Relaxed point defects in HoRh2P2 (I4/mmm)

Each is one defect in a periodic cell, named by the atoms that it adds and removes. Nearby atoms may have rearranged, and its site needn't be the most stable one. Unless it was free, the lattice is the bulk crystal's, which may come from another functional.

One interstitial H atom (HHo12P24Rh24, net moment 0.1 μB), relaxed in r2SCAN with the lattice free:
61
Lattice="-8.1384 8.1834 0.0029 -16.2803 8.18 0.0046 -2.0376 2.0481 14.1575" pbc="T T T"
Ho -8.14 4.125 0.002
Ho -8.139 8.146 0.004
P -2.052 2.046 1.102
P -10.18 6.136 1.12
P -14.227 10.227 1.106
P -22.379 14.317 1.124
Rh -6.11 4.092 2.343
Rh -14.249 8.18 2.346
Rh -10.168 8.182 2.348
Rh -16.279 10.227 2.286
Rh -12.208 10.227 2.346
Rh -18.31 12.273 2.349
Rh -8.14 6.138 2.362
Rh -20.349 14.318 2.352
P -4.069 4.089 3.678
P -12.209 8.184 3.681
P -16.279 12.145 3.661
P -24.417 16.493 3.663
H -8.14 6.146 4.017
Ho -2.058 2.046 4.792
Ho -10.205 6.135 4.808
Ho -14.223 10.229 4.795
Ho -22.356 14.319 4.811
Rh -4.073 4.093 5.999
Rh -12.214 8.184 6.002
Rh -16.281 12.251 5.971
Rh -24.419 16.388 5.974
P -8.138 6.138 7.039
P -6.116 4.085 7.088
P -14.256 8.179 7.094
P -10.166 8.181 7.088
P -16.279 10.228 7.08
P -12.208 10.23 7.081
P -18.307 12.268 7.092
P -20.347 14.32 7.091
Rh -2.033 2.04 8.172
Rh -10.163 6.136 8.168
Rh -6.112 6.134 8.169
Rh -14.244 10.224 8.179
Ho -12.21 8.177 9.365
Ho -8.138 8.18 9.365
Ho -20.351 12.274 9.362
Ho -16.279 12.274 9.363
P -10.173 6.129 10.478
P -6.109 6.136 10.479
P -18.316 10.229 10.485
P -14.246 10.227 10.486
Rh -6.106 4.089 11.81
Rh -8.139 6.136 11.817
Rh -14.246 8.181 11.806
Rh -10.175 8.182 11.807
Rh -16.278 10.227 11.815
Rh -12.211 10.228 11.812
Rh -18.316 12.27 11.81
Rh -20.351 14.318 11.81
P -12.215 8.181 13.032
P -20.348 12.273 13.027
P -16.283 12.273 13.027
P -24.417 16.364 13.037
Ho -14.247 10.223 14.157
Ho -22.383 14.324 14.158
